Relaxed structures from a DFT study of Zn on Ge's site in Ge (Fd-3m); at the measured lattice

They can include metastable forms, forms that only their symmetry keeps from distorting, and reference structures, such as a clean host or a free molecule. Many lattices were held, and may come from another functional. Learned potentials proposed many of the starting structures, and made any amorphous part.

A supercell with the defect (215 Ge and 1 Zn atoms, charge -2), relaxed in r2SCAN:
216
Lattice="-16.9712 0.0001 0 -0.0001 16.9732 0 0 0 -16.9735" pbc="T T T"
Ge -16.268 0.698 -16.267
Ge -10.603 0.711 -16.266
Ge -4.948 0.705 -16.265
Ge -13.438 3.538 -16.264
Ge -7.782 3.533 -16.267
Ge -2.118 3.544 -16.27
Ge -16.264 6.39 -16.267
Ge -10.61 6.367 -16.265
Ge -4.954 6.361 -16.281
Ge -13.461 9.194 -16.267
Ge -7.77 9.197 -16.27
Ge -2.075 9.24 -16.313
Ge -16.31 11.977 -16.298
Ge -10.616 12.019 -16.267
Ge -4.925 12.022 -16.268
Ge -7.777 14.849 -16.265
Ge -2.121 14.826 -16.267
Ge -13.431 14.856 -16.276
Ge -12.022 2.123 -14.852
Ge -6.36 2.124 -14.854
Ge -0.706 2.124 -14.856
Ge -14.858 4.962 -14.862
Ge -9.191 4.954 -14.854
Ge -3.533 4.961 -14.855
Ge -12.031 7.79 -14.862
Ge -6.354 7.782 -14.855
Ge -0.742 7.794 -14.866
Ge -14.855 10.649 -14.859
Ge -9.191 10.609 -14.856
Ge -3.521 10.574 -14.866
Ge -12.027 13.439 -14.85
Ge -6.353 13.429 -14.862
Ge -0.667 13.432 -14.859
Ge -14.848 16.261 -14.85
Ge -9.191 16.265 -14.852
Ge -3.526 16.257 -14.862
Ge -16.264 9.195 -13.462
Ge -2.12 12.022 -13.462
Ge -13.438 0.706 -13.438
Ge -7.776 0.706 -13.438
Ge -2.122 0.705 -13.44
Ge -16.263 3.539 -13.439
Ge -10.608 3.538 -13.438
Ge -4.945 3.54 -13.442
Ge -13.44 6.369 -13.441
Ge -7.775 6.369 -13.442
Ge -2.106 6.361 -13.434
Ge -10.61 9.193 -13.44
Ge -4.953 9.209 -13.434
Ge -13.427 12.011 -13.426
Ge -7.776 12.023 -13.439
Ge -10.609 14.849 -13.438
Ge -4.946 14.847 -13.441
Ge -16.275 14.86 -13.426
Ge -14.85 2.123 -12.025
Ge -9.191 2.123 -12.025
Ge -3.534 2.124 -12.027
Ge -0.709 4.945 -12.017
Ge -12.023 4.955 -12.027
Ge -6.36 4.955 -12.027
Ge -14.858 7.79 -12.034
Ge -9.191 7.781 -12.027
Ge -3.533 7.782 -12.033
Ge -12.01 10.611 -12.013
Ge -6.37 10.606 -12.017
Ge -0.705 10.61 -12.042
Ge -14.848 13.439 -12.027
Ge -9.191 13.437 -12.025
Ge -3.526 13.429 -12.034
Ge -12.023 16.265 -12.023
Ge -6.36 16.264 -12.027
Ge -0.704 16.278 -12.013
Ge -16.264 0.712 -10.6
Ge -10.609 0.706 -10.608
Ge -4.949 0.706 -10.61
Ge -13.437 3.537 -10.609
Ge -7.777 3.538 -10.61
Ge -2.12 3.533 -10.605
Ge -16.263 6.367 -10.611
Ge -10.608 6.366 -10.61
Ge -4.946 6.369 -10.612
Ge -13.439 9.192 -10.61
Ge -7.782 9.195 -10.605
Ge -2.118 9.197 -10.617
Ge -16.268 12.019 -10.614
Ge -10.602 12.023 -10.6
Ge -4.948 12.023 -10.611
Ge -13.439 14.848 -10.606
Ge -2.123 14.849 -10.61
Ge -7.778 14.85 -10.609
Ge -12.023 2.121 -9.193
Ge -6.362 2.123 -9.195
Ge -0.708 2.123 -9.195
Ge -14.85 4.953 -9.195
Ge -9.191 4.953 -9.195
Ge -3.534 4.954 -9.196
Ge -12.022 7.78 -9.195
Ge -6.36 7.781 -9.196
Ge -0.706 7.784 -9.196
Ge -14.853 10.608 -9.193
Ge -9.192 10.607 -9.195
Ge -3.532 10.609 -9.196
Ge -12.025 13.435 -9.19
Ge -6.362 13.437 -9.195
Ge -0.708 13.434 -9.193
Ge -14.852 16.262 -9.19
Ge -9.194 16.264 -9.193
Ge -3.535 16.265 -9.195
Ge -13.438 0.703 -7.775
Ge -7.779 0.706 -7.778
Ge -2.122 0.711 -7.784
Ge -16.264 3.528 -7.784
Ge -10.609 3.536 -7.778
Ge -4.949 3.538 -7.778
Ge -13.438 6.366 -7.778
Ge -7.777 6.366 -7.778
Ge -2.122 6.367 -7.777
Ge -16.268 9.195 -7.77
Ge -10.603 9.193 -7.784
Ge -4.948 9.193 -7.777
Ge -13.441 12.02 -7.772
Ge -7.787 12.023 -7.784
Ge -2.121 12.019 -7.77
Ge -16.267 14.846 -7.772
Ge -10.612 14.849 -7.775
Ge -4.949 14.849 -7.778
Ge -14.852 2.118 -6.361
Ge -9.193 2.121 -6.363
Ge -3.535 2.123 -6.364
Ge -0.704 4.941 -6.376
Ge -12.023 4.951 -6.363
Ge -6.36 4.955 -6.363
Ge -14.848 7.778 -6.36
Ge -9.192 7.78 -6.364
Ge -3.526 7.789 -6.356
Ge -12.014 10.603 -6.372
Ge -6.374 10.611 -6.377
Ge -14.862 13.425 -6.351
Ge -9.196 13.435 -6.362
Ge -3.537 13.439 -6.36
Ge -12.028 16.259 -6.358
Ge -6.364 16.264 -6.363
Ge -0.713 16.273 -6.373
Ge -0.707 10.608 -6.348
Ge -16.275 6.353 -4.959
Ge -13.431 9.204 -4.955
Ge -4.962 12.011 -4.959
Ge -2.111 14.856 -4.955
Ge -16.266 0.7 -4.945
Ge -10.612 0.703 -4.948
Ge -4.949 0.705 -4.948
Ge -13.439 3.533 -4.947
Ge -7.778 3.537 -4.949
Ge -2.123 3.537 -4.948
Ge -10.609 6.366 -4.948
Ge -4.946 6.369 -4.946
Ge -7.777 9.192 -4.948
Ge -2.121 9.194 -4.925
Ge -16.27 12.017 -4.92
Ge -10.615 12.021 -4.945
Ge -13.445 14.843 -4.942
Ge -7.781 14.848 -4.947
Ge -12.025 2.118 -3.534
Ge -6.362 2.123 -3.536
Ge -0.707 2.121 -3.533
Ge -14.848 4.955 -3.537
Ge -9.191 4.952 -3.536
Ge -3.525 4.961 -3.528
Ge -12.027 7.778 -3.538
Ge -6.353 7.79 -3.528
Ge -0.667 7.787 -3.531
Ge -14.864 10.565 -3.522
Ge -9.193 10.608 -3.533
Ge -3.528 10.649 -3.531
Ge -12.035 13.425 -3.524
Ge -6.36 13.439 -3.538
Ge -0.751 13.423 -3.522
Ge -14.862 16.252 -3.524
Ge -9.197 16.262 -3.534
Ge -3.537 16.261 -3.538
Ge -13.441 0.7 -2.119
Ge -7.787 0.712 -2.122
Ge -2.121 0.698 -2.118
Ge -16.268 3.541 -2.118
Ge -10.602 3.528 -2.121
Ge -4.948 3.539 -2.122
Ge -13.427 6.353 -2.11
Ge -7.776 6.367 -2.122
Ge -2.12 6.39 -2.121
Ge -16.31 9.226 -2.076
Ge -10.616 9.195 -2.118
Ge -4.925 9.195 -2.121
Ge -13.466 12.017 -2.116
Ge -7.774 12.019 -2.118
Ge -2.089 11.976 -2.075
Ge -16.27 14.821 -2.116
Ge -10.615 14.846 -2.119
Ge -4.962 14.86 -2.11
Ge -14.852 2.121 -0.707
Ge -9.192 2.123 -0.706
Ge -3.531 2.124 -0.708
Ge -12.009 4.941 -0.71
Ge -6.37 4.945 -0.705
Ge -0.705 4.969 -0.709
Ge -14.855 7.787 -0.747
Ge -9.191 7.784 -0.708
Ge -3.521 7.794 -0.673
Ge -12.038 10.608 -0.707
Ge -6.346 10.61 -0.709
Zn -0.701 10.612 -0.711
Ge -14.863 13.424 -0.663
Ge -9.193 13.434 -0.707
Ge -3.528 13.432 -0.747
Ge -0.707 16.249 -0.707
Ge -12.014 16.274 -0.702
Ge -6.374 16.278 -0.71
